Relaxed structures: amorphous SiO2/HfO2 with an oxide layer of 75% B and 25% Ac

Each slab has the added oxide between SiO2 below and HfO2 above. Learned potentials melted, quenched and relaxed it. DFT then relaxed only its middle, for up to 12 steps.

A slab (Ac2B6Hf24O108Si24), relaxed in r2SCAN:
164
Lattice="10.5 0 0 0 10.5 0 0 0 29" pbc="T T F"
O 5.676 0.878 5.188
O 5.989 3.707 5.32
O 4.788 8.552 5.404
O 7.83 5.786 5.596
O 5.156 6.067 5.951
O -0.001 6.681 6.043
Si 5.198 10.013 6.007
Si 5.959 2.256 6.07
Si 6.423 5.077 6.096
O 2.629 6.923 6.082
Si 4.192 7.309 6.31
O 8.448 8.192 6.444
O 2.158 2.069 6.465
O 1.403 4.589 6.46
Si 8.938 6.659 6.45
O 8.978 0.225 6.678
O 7.445 2.252 6.694
O 3.774 10.405 6.676
Si 1.363 6.176 6.783
O 10.113 2.678 6.986
O 6.44 9.789 7.028
Si 1.163 3.161 7.146
O 4.737 2.256 7.17
Si 8.029 9.513 7.236
Si 3.377 1.341 7.26
Si 8.837 1.728 7.291
O 6.666 4.734 7.69
O 4.245 7.67 7.908
O 8.926 6.031 7.961
O 1.363 6.406 8.411
O 6.693 7.176 8.531
Si 7.486 5.762 8.644
O 1.645 3.34 8.702
O 2.813 1.052 8.758
O 8.263 9.516 8.847
O 8.643 1.626 8.898
Si 5.213 7.354 9.148
Si 2.1 2.157 9.695
Si 8.186 0.328 9.773
O 4.75 6 9.93
Si 1.157 6.801 9.97
O 7.843 5.425 10.221
O 1.479 8.399 10.23
O 5.163 8.6 10.164
O 0.755 1.559 10.304
O 6.764 0.601 10.476
O 10.131 6.646 10.486
O 3.09 2.654 10.826
O 2.27 5.951 10.843
O 9.243 0.002 10.926
Si 3.844 5.875 11.287
Si 8.873 6.064 11.366
Si 10.443 0.892 11.49
Si 4.619 8.73 11.678
Si 1.723 9.058 11.688
O 3.237 9.559 11.77
Si 6.255 0.679 12.015
O 5.309 1.988 12.081
Si 3.964 2.897 12.149
O 4.201 4.522 12.117
O 4.254 7.209 12.168
O 0.874 10.314 12.232
O 9.735 5.009 12.344
O 9.825 2.006 12.463
O 8.091 6.981 12.458
O 5.634 9.728 12.452
O 1.309 7.873 12.746
O 7.491 0.832 13.04
O 3.145 2.355 13.432
Si 8.638 1.828 13.55
O 7.961 3.271 13.796
B 0.53 8.058 13.83
Si 10.067 5.392 13.868
O 10.118 7.062 14.156
O 5.797 7.247 14.485
B 3.619 1.8 14.616
Hf 7.74 7.309 14.592
O 0.785 4.877 14.719
O 8.607 5.285 14.739
O 0.791 8.952 14.801
O 9.351 1.298 14.883
B 8.082 3.981 14.942
O 2.773 0.864 15.205
O 4.736 2.224 15.202
B 4.715 7.036 15.288
O 4.037 5.863 15.428
O 8.583 8.95 15.464
Hf 10.111 10.293 15.806
O 7.805 3.512 16.149
Ac 1.692 6.703 16.121
O 4.206 8.099 16.065
B 2.548 0.413 16.467
O 7.426 6.963 16.563
Ac 4.634 3.84 16.841
O 1.288 0.172 16.872
O 3.54 0.078 17.426
Hf 8.266 8.385 17.622
O 9.354 10.198 17.649
O 2.807 2.515 17.826
O 2.506 5.18 17.804
O 10.149 7.531 17.798
O 10.062 2.304 17.89
O 10.057 4.835 17.929
Hf 4.588 8.852 17.864
O 6.467 9.601 17.918
Hf 8.407 3.593 18.074
O 6.559 4.495 18.098
Hf 1.165 3.435 18.425
O 2.596 8.111 18.437
O 4.901 7.089 18.837
O 7.98 1.896 19.146
O 4.994 1.889 19.206
Hf 9.872 0.769 19.289
Hf 3.183 1.072 19.295
O 8.024 7.193 19.302
B 1.573 8.456 19.323
Hf 6.491 0.539 19.444
Hf 9.899 6.242 19.391
Hf 6.429 5.865 19.456
Hf 3.023 6.137 19.48
O 1.235 1.857 19.723
O 1.23 9.723 19.716
O 4.594 9.908 19.808
O 8.324 4.72 19.89
O 4.589 4.863 19.933
O 1.25 4.756 19.954
O 1.153 7.31 19.969
O 8.271 9.988 19.954
O 2.952 0.632 21.538
O 6.452 0.636 21.539
O 9.945 0.637 21.54
O 2.953 5.882 21.538
O 6.451 5.885 21.537
O 9.944 5.886 21.538
O 2.957 3.356 21.73
O 6.457 3.359 21.735
O 9.956 3.36 21.735
O 2.958 8.607 21.731
O 6.458 8.609 21.735
O 9.955 8.611 21.735
Hf 1.207 4.473 22.022
Hf 4.707 4.474 22.022
Hf 8.205 4.476 22.025
Hf 1.207 9.723 22.022
Hf 4.708 9.723 22.023
Hf 8.205 9.726 22.026
Hf 2.957 1.887 23.122
Hf 6.456 1.888 23.125
Hf 9.956 1.89 23.124
Hf 2.957 7.136 23.12
Hf 6.457 7.136 23.124
Hf 9.956 7.139 23.123
O 1.203 0.594 23.492
O 4.707 0.593 23.494
O 8.202 0.597 23.499
O 1.209 3.035 23.548
O 4.705 3.035 23.549
O 1.203 5.844 23.49
O 4.706 5.842 23.493
O 8.201 5.846 23.497
O 1.209 8.284 23.548
O 4.706 8.284 23.549
O 8.208 3.038 23.55
O 8.208 8.287 23.551

A slab (Ac2B6Hf24O108Si24), relaxed in r2SCAN:
164
Lattice="10.5 0 0 0 10.5 0 0 0 29" pbc="T T F"
O 0.797 4.043 5.346
O 8.543 4.627 5.322
O 10.306 6.548 5.344
O 1.223 1.496 5.353
O 3.434 2.932 5.637
O 5.775 4.204 5.583
O 0.224 9.252 5.682
Si 10.056 5 5.826
Si 1.808 2.898 5.962
Si 1.114 0.074 6.134
Si 7.151 4.893 6.146
O 6.842 6.506 6.178
O 2.092 7.518 6.174
Si 0.482 7.724 6.226
O 2.669 10.062 6.188
Si 4.738 3.371 6.54
O 4.549 8.046 6.484
Si 3.081 8.616 6.822
Si 5.918 7.465 7.115
O 5.706 2.26 7.31
O 0.391 0.531 7.502
O 10.038 4.964 7.457
O 1.788 3.089 7.599
O 7.397 4.171 7.593
O 6.677 8.809 7.597
O 8.363 1.619 7.688
O 4.088 4.281 7.736
O 0.072 7.45 7.802
Si 7.131 2.637 8.077
Si 9.507 0.617 8.31
O 5.611 6.534 8.407
O 2.691 8.867 8.387
O 8.942 9.605 8.415
Si 2.647 4.184 8.472
O 1.87 5.605 8.461
Si 0.286 5.98 8.482
Si 7.537 9.067 8.943
O 6.976 2.667 9.678
O 4.388 10.276 9.675
O 9.88 1.026 9.782
O 7.489 7.725 9.821
Si 2.956 9.527 9.833
Si 6.29 6.615 9.886
O 6.932 10.242 9.889
O 2.875 3.803 10.015
O 10.239 5.82 9.996
O 1.941 0.161 10.389
O 7.101 5.348 10.458
O 9.993 3.293 10.807
Si 5.571 10.391 10.751
O 5.137 6.899 10.958
O 3.058 8.369 10.967
Si 9.699 1.755 11.161
Si 6.864 2.293 11.233
Si 10.304 4.804 11.267
O 5.607 1.334 11.482
Si 2.649 3.848 11.632
O 8.219 1.575 11.755
Si 1.831 0.804 11.901
O 1.282 4.757 11.926
Si 4.371 8.002 11.866
O 5.382 9.29 11.902
O 2.433 2.287 12.009
Si 7.408 5.067 12.021
O 0.199 1.038 12.205
O 6.721 3.575 12.209
O 9.042 5.178 12.262
O 3.873 4.412 12.489
O 2.246 10.279 13.025
O 6.653 5.855 13.177
O 4.062 7.592 13.366
O 8.431 9.495 13.46
B 7.851 0.024 13.888
Hf 5.123 4.307 14.093
Ac 0.393 9.568 14.273
O 7.36 1.054 14.434
O 6.861 3.745 14.98
O 1.934 7.897 15.032
O 3.919 3.106 15.146
O 10.001 1.76 15.284
O 4.878 5.784 15.335
Ac 7.772 6.396 15.334
Hf 3.933 7.529 15.323
O 10.137 7.049 15.438
B 0.834 1.803 15.64
O 1.573 2.954 15.622
O 5.934 8.252 15.634
Hf 8.156 2.511 15.796
O 1.467 0.613 15.947
B 2.911 3.046 16.022
B 6.498 9.35 16.204
Si 1.024 7.19 16.294
O 7.871 9.441 16.373
O 8.947 4.191 16.534
O 2.497 6.311 16.68
O 5.699 10.398 16.653
O 3.609 9.165 16.795
B 4.428 10.218 17.087
O 0.882 8.555 17.271
O 3.113 3.225 17.401
O 7.731 1.656 17.594
O 0.39 6.262 17.786
O 7.784 6.364 17.784
O 3.791 0.67 17.884
Hf 1.857 10.225 17.869
O 10.493 0.644 18.117
Hf 8.471 10.171 18.193
Hf 9.316 5.037 18.281
Hf 2.226 5.072 18.256
O 0.695 3.818 18.545
O 6.186 3.956 18.868
O 6.855 9.251 18.905
O 9.259 8.615 19.147
Hf 3.829 2.273 19.23
O 3.981 4.462 19.282
B 5.305 4.91 19.291
Hf 7.431 7.457 19.427
Hf 0.556 7.729 19.441
Hf 0.057 2.146 19.459
Hf 7.239 2.383 19.463
O 8.935 3.491 19.523
O 1.761 9.239 19.582
O 2.036 1.501 19.707
O 5.697 6.125 19.785
O 8.793 0.966 19.933
O 5.493 1.391 19.869
O 1.897 6.19 19.879
O 9.114 6.256 19.977
O 0.247 2.279 21.569
O 3.754 2.275 21.564
O 7.259 2.276 21.564
O 0.257 7.531 21.578
O 3.763 7.53 21.569
O 7.258 7.528 21.573
O 0.255 5.005 21.767
O 3.758 5.002 21.755
O 7.257 5.001 21.764
O 3.754 10.25 21.763
O 7.257 10.248 21.765
O 0.253 10.25 21.77
Hf 5.506 0.864 22.047
Hf 2.003 0.867 22.052
Hf 9.003 0.868 22.053
Hf 2.008 6.121 22.053
Hf 5.508 6.119 22.052
Hf 9.005 6.12 22.059
Hf 3.756 3.532 23.146
Hf 0.254 3.532 23.154
Hf 7.254 3.528 23.15
Hf 0.255 8.784 23.163
Hf 3.756 8.781 23.156
Hf 7.255 8.78 23.16
O 2.003 2.24 23.52
O 5.506 2.236 23.516
O 9.001 2.237 23.527
O 2.014 7.489 23.528
O 5.506 7.486 23.529
O 9.004 7.488 23.535
O 2.009 4.681 23.576
O 5.503 4.678 23.576
O 9.003 4.679 23.584
O 2.005 9.932 23.584
O 5.505 9.93 23.579
O 9.003 9.931 23.588

A slab (Ac2B6Hf24O108Si24), relaxed in r2SCAN:
164
Lattice="10.5 0 0 0 10.5 0 0 0 29" pbc="T T F"
O 5.078 5.465 5.307
O 4.267 8.167 5.253
O 4.216 2.88 5.382
O 3.462 0.288 5.496
O 9.48 2.924 5.694
O 6.843 3.628 5.746
O 1.594 2.156 5.776
Si 5.203 6.975 5.933
O 1.657 8.867 5.892
Si 5.261 3.991 6.007
O 6.788 7.422 6.035
Si 3.259 9.254 6.004
O 10.28 0.239 6.129
Si 3.172 1.799 6.053
O 8.656 5.58 6.216
Si 0.085 1.847 6.325
Si 8.335 3.964 6.32
O 9.494 8.159 6.265
Si 0.212 9.227 6.616
Si 8.275 7.118 6.697
O 4.516 6.729 7.372
O 4.916 3.97 7.619
O 3.715 9.208 7.574
O 3.427 1.845 7.664
O 0.013 2.103 7.926
O 8.313 3.641 7.901
O 0.502 9.185 8.234
O 8.092 7.309 8.317
Si 3.869 7.798 8.372
Si 4.4 2.756 8.592
Si 9.313 2.744 8.794
O 2.362 7.375 8.8
O 5.733 1.923 8.987
O 10.367 6.783 9.189
Si 0.952 7.989 9.269
O 8.373 1.636 9.529
O 4.959 7.878 9.514
O 3.406 3.336 9.744
Si 8.849 7.046 9.694
O 10.093 3.801 9.786
Si 6.906 2.038 10.149
O 7.112 3.583 10.606
O 8.214 5.854 10.553
O 8.841 8.31 10.706
B 2.831 2.956 10.92
O 1.007 8.342 10.865
Si 5.103 8.088 11.077
Si 0.278 4.294 11.177
O 6.443 8.894 11.34
O 1.587 3.35 11.356
O 6.594 1.241 11.514
Si 7.961 4.597 11.523
O 0.859 5.783 11.528
O 3.893 9.067 11.496
O 3.547 2.15 11.781
O 5.111 6.612 11.761
Si 7.904 8.735 11.96
Si 0.995 7.301 12.137
O 9.432 4.164 12.16
O 4.424 4.177 12.546
O 8.373 10.149 12.584
B 4.175 2.817 12.785
O 6.986 4.966 12.764
Si 5.428 5.442 12.82
O 2.373 7.634 12.911
Si 7.33 0.871 12.952
Si 3.318 8.95 12.998
O 7.818 7.661 13.169
O 10.43 7.478 13.35
O 8.13 2.072 13.617
O 2.905 10.363 13.649
O 6.198 0.313 13.979
O 4.327 2.332 14.034
O 4.575 8.617 13.987
O 5.079 5.878 14.318
Hf 9.014 7.513 14.688
Hf 4.46 0.354 14.862
O 0.836 3.862 15.058
Ac 9.236 3.2 15.314
Ac 3.022 4.22 15.297
O 2.672 6.979 15.487
Hf 4.808 7.427 15.58
O 8.674 5.799 15.731
O 6.783 8.022 15.75
O 8.797 9.184 15.876
O 1.646 9.452 16.049
O 2.91 1.397 16.143
Si 1.739 7.853 16.442
B 7.482 9.002 16.363
O 4.44 9.342 16.492
O 5.334 1.777 16.578
O 0.152 7.534 16.607
Si 1.856 0.355 16.78
O 4.652 5.756 16.85
O 0.418 1.088 17.02
B 8.412 5.734 17.086
B 6.255 2.238 17.438
O 8.187 4.498 17.605
O 7.317 9.517 17.609
O 7.509 1.873 17.721
O 3.007 3.655 17.944
O 8.316 6.893 17.878
O 2.552 7.718 17.886
Hf 9.456 8.703 17.983
O 2.607 0.118 18.232
B 10.38 1.237 18.326
Hf 3.886 1.728 18.262
O 5.675 3.143 18.434
O 9.493 0.239 18.65
Hf 4.515 5.032 18.602
Hf 4.212 9.064 18.551
O 5.45 7.534 18.829
O 5.31 0.297 19.026
O 0.271 2.316 19.041
O 0.787 5.375 19.261
O 0.231 8.336 19.343
Hf 7.41 0.269 19.36
Hf 7.57 3.768 19.47
Hf 1.653 3.679 19.646
O 6.116 5.2 19.73
Hf 7.169 6.977 19.686
Hf 1.695 7.132 19.698
O 8.111 8.849 19.911
O 3.22 2.227 20.042
O 3.189 5.434 20.044
O 8.504 5.413 20.142
O 8.13 1.956 20.164
O 3.175 8.631 20.157
O 7.159 0.15 21.745
O 1.909 0.153 21.745
O 1.909 3.651 21.747
O 7.157 3.652 21.747
O 7.159 7.148 21.744
O 1.909 7.152 21.744
O 9.689 0.149 21.945
O 4.437 0.152 21.946
O 9.687 3.646 21.946
O 4.437 3.655 21.945
O 9.688 7.15 21.942
O 4.438 7.153 21.943
Hf 3.326 1.903 22.229
Hf 8.576 1.898 22.231
Hf 3.326 5.404 22.23
Hf 8.576 5.399 22.229
Hf 3.326 8.901 22.23
Hf 8.577 8.9 22.229
Hf 0.665 0.148 23.332
Hf 5.912 0.15 23.332
Hf 0.663 3.647 23.332
Hf 5.911 3.652 23.333
Hf 0.662 7.148 23.331
Hf 5.914 7.15 23.331
O 1.96 1.899 23.703
O 7.207 1.9 23.701
O 1.96 5.402 23.703
O 7.211 5.403 23.704
O 1.96 8.9 23.703
O 7.209 8.903 23.701
O 4.766 1.904 23.758
O 10.019 1.897 23.757
O 4.769 5.404 23.756
O 10.02 5.398 23.754
O 4.768 8.901 23.756
O 10.019 8.898 23.756

A slab (Ac2B6Hf24O108Si24), relaxed in r2SCAN:
164
Lattice="10.5 0 0 0 10.5 0 0 0 29" pbc="T T F"
O 6.141 0.869 5.261
O 5.346 5.989 5.439
O 4.824 8.987 5.382
O 8.602 1.873 5.548
O 6.362 3.542 5.488
O 3.577 0.885 5.881
Si 7.016 2.098 5.888
Si 4.957 0.007 5.989
O 0.947 1.643 6.022
O 10.083 3.88 6.011
Si 5.143 7.518 6.049
O 1.465 5.712 6.115
O 9.335 6.486 6.072
Si 9.977 2.309 6.357
Si 5.979 4.816 6.418
O 6.708 7.78 6.529
Si 10.425 5.354 6.567
Si 2.174 0.802 6.702
O 1.809 9.721 6.674
Si 7.979 6.825 6.947
O 3.753 7.246 6.912
O 7.331 5.355 7.137
Si 2.366 6.455 7.266
O 6.782 2.084 7.501
O 5.356 10.391 7.587
O 5.014 4.557 7.698
O 1.222 7.476 7.811
O 9.706 1.882 7.903
Si 1.21 9.049 8.021
O 10.347 5.186 8.183
O 2.41 1.189 8.298
O 8.545 7.534 8.267
O 10.334 9.829 8.296
Si 6.513 0.741 8.358
O 2.702 5.34 8.393
O 7.905 10.429 8.376
Si 9.359 0.531 8.738
Si 4.13 4.897 9.014
O 2.202 9.369 9.279
Si 0.427 5.754 9.524
O 6.067 1.343 9.741
Si 2.338 0.454 9.761
O 4.177 3.417 9.752
O 0.042 7.227 9.946
Si 8.9 7.539 9.864
O 4.327 6.019 10.179
O 9.143 0.831 10.313
O 3.729 0.848 10.528
Si 4.814 2.052 10.451
O 0.933 4.752 10.608
O 8.37 6.179 10.602
O 1.222 0.922 10.747
O 8.613 8.839 10.703
Si 8.681 10.299 11.497
Si 4.142 5.998 11.841
O 5.412 2.343 11.906
O 7.228 0.047 12.152
Si 1.043 5.168 12.235
Si 8.633 5.836 12.208
O 5.053 4.788 12.331
O 2.519 5.878 12.255
O 8.536 4.223 12.41
O 10.255 6.181 12.488
O 4.9 7.227 12.574
O 9.778 10.29 12.689
Ac 1.97 1.142 13.048
O 3.136 3.173 12.972
Si 4.702 3.348 12.973
O 0.57 3.838 13.048
O 7.585 6.725 13.028
O 2.677 9.222 12.952
Si 9.492 3.484 13.528
O 9.365 1.922 13.67
Si 6.109 7.048 13.733
B 2.559 8.371 13.856
B 9.49 0.45 13.967
Hf 6.439 10.455 13.975
O 4.549 0.934 14.151
O 6.207 8.554 14.346
O 5.458 3.209 14.419
O 8.374 10.399 14.668
O 0.237 0.254 14.791
O 5.822 5.919 14.81
O 2.4 7.54 14.793
O 9.171 4.311 14.891
B 5.048 1.879 15.112
O 6.277 1.248 15.631
B 10.124 5.009 15.577
O 10.117 6.378 15.744
O 1.717 1.825 15.777
B 0.703 0.953 15.913
O 3.259 5.039 15.895
O 0.778 4.406 16.006
Hf 5.242 4.575 16.234
O 4.346 2.435 16.288
Hf 1.614 6.378 16.328
Ac 9.085 8.914 16.624
Hf 2.475 3.413 16.97
O 0.139 0.597 17.105
O 1.063 8.036 17.358
O 6.715 3.528 17.533
O 5.519 6.12 17.452
O 7.242 7.828 17.636
Hf 6.026 1.535 17.664
O 7.634 0.29 17.812
B 6.072 7.282 17.939
O 4.094 4.039 18.117
O 1.79 5.447 18.094
O 4.584 0.32 18.226
O 1.466 2.745 18.662
O 5.148 7.745 18.902
Hf 0.671 0.939 18.999
O 9.845 9.558 19.147
O 9.417 4.253 19.316
Hf 1.035 8.281 19.341
Hf 7.5 3.871 19.436
Hf 4.217 5.599 19.382
O 2.154 10.14 19.481
Hf 4.365 9.448 19.598
O 6.725 1.952 19.726
Hf 8 10.495 19.724
Hf 0.812 4.843 19.751
O 10.337 6.777 19.876
O 2.841 7.475 19.911
O 9.558 1.502 20.001
O 6.143 5.208 19.963
O 6.202 9.876 20.189
O 2.733 4.835 20.404
O 0.979 3.284 21.582
O 4.472 3.287 21.58
O 7.98 3.284 21.579
O 0.978 8.533 21.577
O 4.473 8.536 21.577
O 7.98 8.534 21.575
O 0.982 0.757 21.772
O 4.481 0.761 21.771
O 7.982 0.759 21.773
O 0.983 6.006 21.773
O 4.48 6.01 21.772
O 7.982 6.008 21.767
Hf 2.73 1.878 22.065
Hf 6.232 1.876 22.063
Hf 9.733 1.875 22.065
Hf 2.731 7.127 22.064
Hf 6.233 7.125 22.058
Hf 9.733 7.125 22.06
Hf 0.982 4.54 23.166
Hf 4.481 4.543 23.163
Hf 7.983 4.542 23.16
Hf 0.981 9.789 23.162
Hf 4.48 9.792 23.161
Hf 7.982 9.788 23.16
O 9.732 3.248 23.535
O 2.73 3.251 23.537
O 6.23 3.251 23.531
O 2.728 8.5 23.533
O 6.231 8.499 23.526
O 9.73 8.497 23.529
O 2.732 0.442 23.591
O 6.231 0.44 23.59
O 9.732 0.438 23.592
O 2.733 5.693 23.593
O 6.234 5.691 23.587
O 9.73 5.691 23.589

A slab (Ac2B6Hf24O108Si24), relaxed in r2SCAN:
164
Lattice="10.5 0 0 0 10.5 0 0 0 29" pbc="T T F"
O 1.266 4.502 5.23
O 0.423 7.21 5.338
O 9.204 5.132 5.407
O 2.024 1.841 5.556
O 6.231 4.824 5.595
O 1.295 9.807 5.623
O 7.524 7.031 5.664
O 6.347 9.361 5.745
Si 0.225 5.643 5.795
O 9.134 9.117 5.778
O 3.734 3.728 5.939
Si 7.704 5.474 6.001
Si 2.143 3.384 6.059
Si 0.193 8.676 6.063
O 3.873 10.435 6.147
Si 7.675 8.526 6.225
Si 2.305 0.413 6.289
Si 4.957 4.532 6.623
Si 5.14 9.681 6.82
O 4.251 5.845 7.262
O 0.579 5.734 7.388
O 7.866 5.01 7.55
O 1.551 3.405 7.601
O 4.654 8.32 7.559
O 0.396 8.59 7.655
O 5.615 3.677 7.84
O 2.048 0.667 7.872
O 7.579 8.41 7.851
O 5.914 10.472 8.022
O 7.849 2.363 8.289
Si 4.088 7.032 8.349
Si 7.139 3.821 8.369
Si 1.022 4.642 8.513
O 2.556 7.418 8.7
Si 7.001 9.549 8.845
O 10.344 1.297 8.936
Si 1.189 8.236 9.003
Si 1.292 0.655 9.283
Si 8.789 1.486 9.328
O 8.177 0.002 9.376
O 10.197 4.668 9.488
O 2.199 4.806 9.651
O 4.822 6.539 9.687
O 0.166 7.3 9.841
O 1.335 9.618 9.817
O 7.044 4.324 9.898
O 6.264 8.876 10.089
O 2.071 1.484 10.418
Si 10.162 5.947 10.544
O 8.834 2.161 10.788
O 8.654 6.109 11.1
Si 2.124 4.867 11.302
Si 7.411 5.073 11.259
Si 4.732 6.487 11.302
Si 5.828 9.092 11.636
O 6.508 1.745 11.748
O 0.757 5.641 11.701
O 3.464 5.627 11.79
O 4.976 10.455 11.828
B 5.237 1.284 11.873
Si 2.559 1.941 11.888
O 4.174 2.135 11.941
O 6.14 5.873 11.86
O 4.683 7.959 11.932
Si 7.929 2.395 12.102
O 2.015 3.454 12.073
O 7.795 3.986 12.38
O 7.108 8.934 12.557
O 2.022 0.988 13.079
O 8.715 1.852 13.375
O 10.488 10.471 13.845
B 1.306 0.368 14.08
O 9.782 6.635 14.438
Ac 7.639 7.693 14.378
Si 9.243 0.826 14.475
O 6.111 1.427 14.459
B 6.531 0.149 14.796
O 7.941 10.348 14.838
O 3.246 8.269 14.991
O 5.685 9.662 15.126
O 1.845 0.197 15.331
O 4.529 3.607 15.323
O 1.161 5.259 15.264
B 0.265 6.301 15.258
Si 5.438 2.316 15.69
O 9.868 1.546 15.766
B 3.753 7.5 15.942
Hf 2.711 4.256 15.989
Hf 3.694 10.006 16.123
O 3.836 6.15 16.173
O 4.393 1.307 16.385
O 0.451 7.146 16.459
O 6.754 2.555 16.632
O 8.656 7.725 16.73
O 1.919 2.63 16.789
B 9.991 8.134 16.827
O 4.301 8.204 17.072
Hf 0.616 1.022 17.21
O 10.387 9.33 17.315
O 2.628 4.931 17.949
O 2.49 10.419 17.881
O 9.601 5.028 18.036
O 6.124 10.369 17.97
O 9.172 0.715 18.201
Hf 7.241 1.465 18.216
O 6.212 5.786 18.16
Hf 0.868 6.122 18.41
Hf 4.169 6.464 18.355
Hf 8.16 6.551 18.445
O 2.295 7.445 18.815
O 0.513 2.384 18.969
O 5.396 2.596 18.993
O 9.997 7.475 19.073
Ac 2.974 2.721 19.346
O 7.629 8.226 19.329
Hf 9.428 9.531 19.4
O 7.894 2.945 19.465
Hf 9.723 3.723 19.623
Hf 6.217 4.239 19.632
O 4.546 8 19.635
Hf 2.685 9.292 19.566
Hf 5.997 9.388 19.64
O 4.387 5.116 19.996
O 0.82 10.126 20.029
O 4.218 0.068 20.127
O 7.718 0.108 20.143
O 0.768 5.074 20.096
O 7.961 5.369 20.118
O 2.58 4.007 21.735
O 6.083 3.999 21.738
O 9.579 4.003 21.736
O 6.081 9.25 21.741
O 2.575 9.253 21.735
O 9.571 9.253 21.739
O 2.58 1.278 21.937
O 6.08 1.274 21.944
O 9.578 1.278 21.939
O 2.578 6.53 21.921
O 6.077 6.524 21.929
O 9.575 6.527 21.925
Hf 0.827 0.163 22.225
Hf 4.328 0.163 22.231
Hf 7.829 0.161 22.232
Hf 0.826 5.412 22.213
Hf 4.325 5.41 22.219
Hf 7.827 5.408 22.219
Hf 2.58 2.749 23.321
Hf 6.081 2.746 23.326
Hf 9.582 2.749 23.323
Hf 2.576 7.994 23.314
Hf 6.078 7.991 23.319
Hf 9.576 7.992 23.317
O 0.829 4.038 23.686
O 4.327 4.037 23.691
O 7.832 4.036 23.694
O 0.828 6.842 23.741
O 4.324 6.842 23.745
O 7.827 6.84 23.746
O 0.823 9.283 23.69
O 4.322 9.281 23.693
O 7.825 9.28 23.699
O 0.831 1.597 23.752
O 4.329 1.597 23.758
O 7.831 1.595 23.76

A slab (Ac2B6Hf24O108Si24), relaxed in r2SCAN:
164
Lattice="10.5 0 0 0 10.5 0 0 0 29" pbc="T T F"
O 4.432 2.27 5.202
O 1.666 3.479 5.318
O 6.175 0.134 5.487
O 9.395 3.806 5.546
O 7.003 2.709 5.619
Si 5.783 1.675 5.929
Si 3.135 2.977 5.934
O 8.606 9.774 5.87
O 6.801 7.912 6.143
O 7.207 5.324 6.162
O 0.163 8.031 6.193
Si 0.353 3.848 6.27
Si 7.929 3.869 6.272
Si 7.053 9.508 6.313
O 0.58 0.2 6.427
O 3.737 4.37 6.5
O 2.503 6.864 6.646
Si 10.016 9.482 6.61
O 2.725 1.775 6.94
O 0.433 5.36 6.886
Si 6.63 6.561 7.048
Si 0.928 6.899 7.099
Si 3.577 5.791 7.245
O 5.041 6.431 7.337
Si 1.262 1.297 7.43
O 0.365 2.667 7.417
O 5.627 1.62 7.563
O 8.175 3.65 7.859
O 6.676 9.743 7.886
O 9.646 9.429 8.178
O 7.392 6.573 8.493
Si 6.426 0.661 8.621
O 2.892 5.455 8.677
O 0.65 7.372 8.655
O 1.536 0.612 8.858
O 7.923 1.244 8.883
Si 8.294 2.785 9.17
O 1.809 3.402 9.801
Si 9.469 9.236 9.825
O 5.627 0.288 9.97
Si 2.045 1.799 10.015
Si 7.94 6.805 9.967
O 9.65 2.937 10.092
Si 2.521 4.839 10.137
Si 0.329 6.879 10.143
O 8.095 8.399 10.092
O 3.669 1.845 10.161
O 9.398 6.102 10.16
O 7.338 3.21 10.458
O 9.322 0.063 10.729
O 0.09 8.387 10.709
O 1.415 5.883 10.769
Si 4.622 0.921 11.084
O 7.006 6.133 11.101
O 3.713 4.776 11.228
O 1.334 1.308 11.371
Si 8.682 3.014 11.425
B 8.569 0.428 11.793
O 3.511 0.04 11.905
O 5.615 1.546 12.219
O 8.778 1.698 12.311
O 8.632 4.265 12.443
Si 7.258 5.256 12.441
O 7.562 10.22 12.372
Si 2.185 0.689 12.611
O 5.867 4.535 12.838
Si 4.267 5.129 12.758
Si 6.35 0.496 13.242
O 4.44 6.645 13.152
O 1.34 10.048 13.385
O 2.458 1.898 13.63
O 7.959 6.199 13.57
O 3.235 4.347 13.781
O 5.352 9.914 13.769
Ac 6.134 7.851 14.385
B 0.441 10.188 14.393
O 7.068 1.219 14.54
Si 2.276 3.256 14.511
Hf 9.568 5.319 14.608
O 0.646 3.668 14.674
O 10.277 0.789 14.785
O 0.568 6.628 14.971
O 0.171 9.016 15.14
B 7.69 0.404 15.431
O 7.957 9.582 15.37
O 8.572 3.843 15.574
B 0.516 7.739 15.71
O 2.81 2.87 15.993
O 8.681 6.465 15.97
Hf 9.985 2.364 16.203
O 5.874 5.997 16.328
O 8.186 0.981 16.629
O 5.309 8.319 16.64
Hf 7.039 4.435 16.949
Hf 9.504 9.646 16.877
B 5.166 7.02 16.959
O 5.619 3.02 17.132
O 0.47 7.942 17.079
O 0.286 0.701 17.269
B 8.489 6.684 17.303
O 0.408 3.346 17.536
Hf 3.659 2.556 17.732
O 8.312 7.985 17.701
O 4.273 6.732 17.946
O 4.685 0.896 18.125
O 8.11 3.021 18.07
O 8.316 5.625 18.116
Hf 6.668 1.445 18.279
O 1.308 5.666 18.52
O 9.588 9.784 18.914
O 3.399 4.084 19.033
O 6.876 10.062 18.961
O 6.244 4.778 19.067
Hf 1.11 7.464 19.13
Ac 4.461 9.144 19.105
O 1.954 9.37 19.077
O 2.214 1.926 19.169
Hf 0.734 0.521 19.286
Hf 1.02 3.894 19.309
Hf 4.518 5.592 19.536
Hf 8.059 8.591 19.661
Hf 8.031 4.001 19.851
O 10.022 1.9 20.039
O 6.623 2.267 20.032
O 9.817 7.44 20.033
O 6.349 7.474 20.004
O 9.86 4.475 20.094
O 2.988 7.086 20.061
O 1.134 0.468 21.622
O 4.635 0.472 21.622
O 8.142 0.467 21.623
O 1.133 5.718 21.623
O 4.632 5.72 21.621
O 8.142 5.719 21.623
O 1.134 2.996 21.818
O 4.63 2.999 21.815
O 8.131 2.996 21.82
O 1.13 8.246 21.822
O 4.63 8.247 21.818
O 8.127 8.245 21.821
Hf 2.881 1.884 22.105
Hf 6.38 1.886 22.107
Hf 9.882 1.883 22.106
Hf 2.879 7.135 22.107
Hf 6.378 7.135 22.109
Hf 9.879 7.133 22.109
Hf 1.133 4.469 23.207
Hf 4.631 4.47 23.206
Hf 8.134 4.47 23.207
Hf 1.131 9.72 23.208
Hf 4.631 9.721 23.207
Hf 8.131 9.719 23.207
O 2.881 0.515 23.578
O 6.383 0.514 23.577
O 9.883 0.513 23.58
O 2.883 3.324 23.632
O 6.379 3.325 23.631
O 9.883 3.323 23.63
O 2.881 5.765 23.58
O 6.382 5.764 23.578
O 9.883 5.764 23.582
O 2.881 8.575 23.633
O 6.377 8.573 23.635
O 9.878 8.573 23.632
